Relaxed surfaces of Ti3CO2 (Fddd)

Miller indices refer to the conventional cell with roughly a = 6.1 Å, b = 8.6 Å, c = 18.3 Å. A slab's termination, or an adsorbate's site, needn't be the most stable one. Unless it was free, the lattice is the bulk crystal's, which may come from another functional.

A (010) slab with N added as an adsorbate (C8NO16Ti24), relaxed in r2SCAN with the first 24 atoms held:
49
Lattice="6.1026 0 0 -3.0513 9.084 0 0 0 21.326" pbc="T T F"
C 0.786 5.305 5.959
C 0.74 8.321 5.959
O 0.734 2.269 6.194
O 3.843 2.273 6.194
O 3.85 5.269 6.208
O -2.324 8.357 6.208
Ti 5.206 0.628 6.333
Ti 2.335 0.675 6.316
Ti -0.629 3.914 6.333
Ti 2.242 3.867 6.316
Ti -0.627 6.808 6.277
Ti 2.153 6.818 6.277
Ti 0.782 5.236 8.189
Ti 0.744 8.39 8.189
C 2.284 0.745 8.342
Ti 0.892 2.276 8.303
Ti 3.685 2.266 8.303
C 2.293 3.797 8.342
O 5.344 0.803 8.399
O -0.767 3.739 8.399
Ti 3.76 5.234 8.409
O -0.75 6.811 8.353
O 2.276 6.815 8.353
Ti -2.234 8.392 8.409
Ti 2.233 0.676 10.391
Ti 2.359 3.842 10.418
O 0.775 5.349 10.42
O 0.752 2.272 10.452
O 3.821 2.263 10.488
C 3.816 5.289 10.485
Ti -0.883 6.815 10.513
Ti 2.422 6.822 10.537
C -2.297 8.34 10.473
O 0.746 8.301 10.461
Ti -0.77 3.85 10.625
Ti 5.357 0.719 10.696
O 2.278 0.736 12.482
Ti 0.704 2.288 12.525
Ti 0.671 5.183 12.491
Ti 3.886 5.207 12.514
Ti -2.241 8.378 12.495
O 2.31 3.793 12.605
O -0.68 6.828 12.607
Ti 0.927 8.448 12.644
Ti 3.978 2.216 12.657
O 2.294 6.796 12.665
C -0.739 3.773 12.841
C 5.542 0.747 13.085
N 4.423 0.729 13.905

A (103) slab with N added as an adsorbate (C16NO32Ti48), relaxed in r2SCAN with the first 48 atoms held:
97
Lattice="8.5943 0 0 0 12.8963 0 0 0 21.3424" pbc="T T F"
C 7.536 1.088 5.952
C 3.226 5.388 5.982
C 5.355 7.536 5.952
C 1.071 11.836 5.982
O 7.529 5.377 6.148
O 5.363 11.825 6.148
O 1.125 3.23 6.215
O 5.343 3.178 6.223
O 7.549 9.627 6.223
O 3.172 9.678 6.215
Ti 0.976 0.974 6.287
Ti 5.548 1.029 6.329
O 3.248 1.084 6.25
Ti 7.504 3.127 6.313
Ti 1.18 5.423 6.326
Ti 5.3 5.481 6.3
Ti 3.321 7.422 6.287
O 1.049 7.532 6.25
Ti 7.343 7.477 6.329
Ti 5.388 9.576 6.313
Ti 3.118 11.871 6.326
Ti 7.591 11.929 6.3
Ti 3.248 3.403 6.352
Ti 1.049 9.852 6.352
Ti 7.501 1.107 8.187
Ti 3.175 5.339 8.212
Ti 5.391 7.556 8.187
Ti 1.122 11.787 8.212
C 7.52 3.198 8.327
Ti 0.988 3.32 8.33
Ti 7.597 5.28 8.307
C 1.083 5.367 8.343
C 5.371 9.646 8.327
Ti 3.309 9.768 8.33
Ti 5.295 11.728 8.307
C 3.214 11.815 8.343
Ti 3.212 0.962 8.432
O 1.072 1.07 8.367
O 5.354 1.066 8.376
O 3.225 3.177 8.376
Ti 5.452 3.23 8.443
O 5.364 5.378 8.403
Ti 1.085 7.41 8.432
O 3.225 7.518 8.367
O 7.538 7.514 8.376
O 1.072 9.626 8.376
Ti 7.44 9.678 8.443
O 7.528 11.826 8.403
Ti 7.438 3.15 10.396
Ti 1.084 5.43 10.411
O 5.374 7.466 10.438
Ti 5.457 9.625 10.4
Ti 3.214 11.882 10.415
C 3.203 1.033 10.487
O 7.504 1.021 10.483
Ti 5.274 1.137 10.513
Ti 3.289 3.08 10.505
O 1.06 3.213 10.467
C 5.362 3.202 10.507
O 3.226 5.326 10.473
O 7.543 5.328 10.47
C 1.09 7.476 10.498
Ti 7.598 7.571 10.535
Ti 0.99 9.529 10.507
O 3.229 9.671 10.463
C 7.518 9.661 10.51
O 1.077 11.767 10.451
O 5.36 11.784 10.501
Ti 1.114 1.042 10.627
Ti 5.395 5.284 10.647
Ti 3.188 7.506 10.625
Ti 7.522 11.751 10.728
Ti 3.131 0.977 12.498
Ti 1.075 2.986 12.495
Ti 5.378 3.266 12.512
Ti 7.35 5.345 12.511
Ti 3.325 5.41 12.55
Ti 1.198 7.407 12.512
Ti 5.307 7.355 12.537
Ti 3.262 9.419 12.488
Ti 7.552 9.626 12.528
Ti 1.041 11.835 12.537
O 5.295 1.077 12.568
O 3.175 3.162 12.632
O 7.544 3.179 12.599
O 1.055 5.301 12.593
O 1.165 9.58 12.626
O 5.363 9.634 12.646
O 3.297 11.754 12.575
Ti 7.566 0.851 12.687
O 7.539 7.445 12.692
Ti 5.535 11.791 12.654
C 1.07 0.993 12.841
C 5.363 5.305 12.881
C 3.238 7.437 12.855
C 7.64 11.621 13.107
N 6.823 12.393 13.932
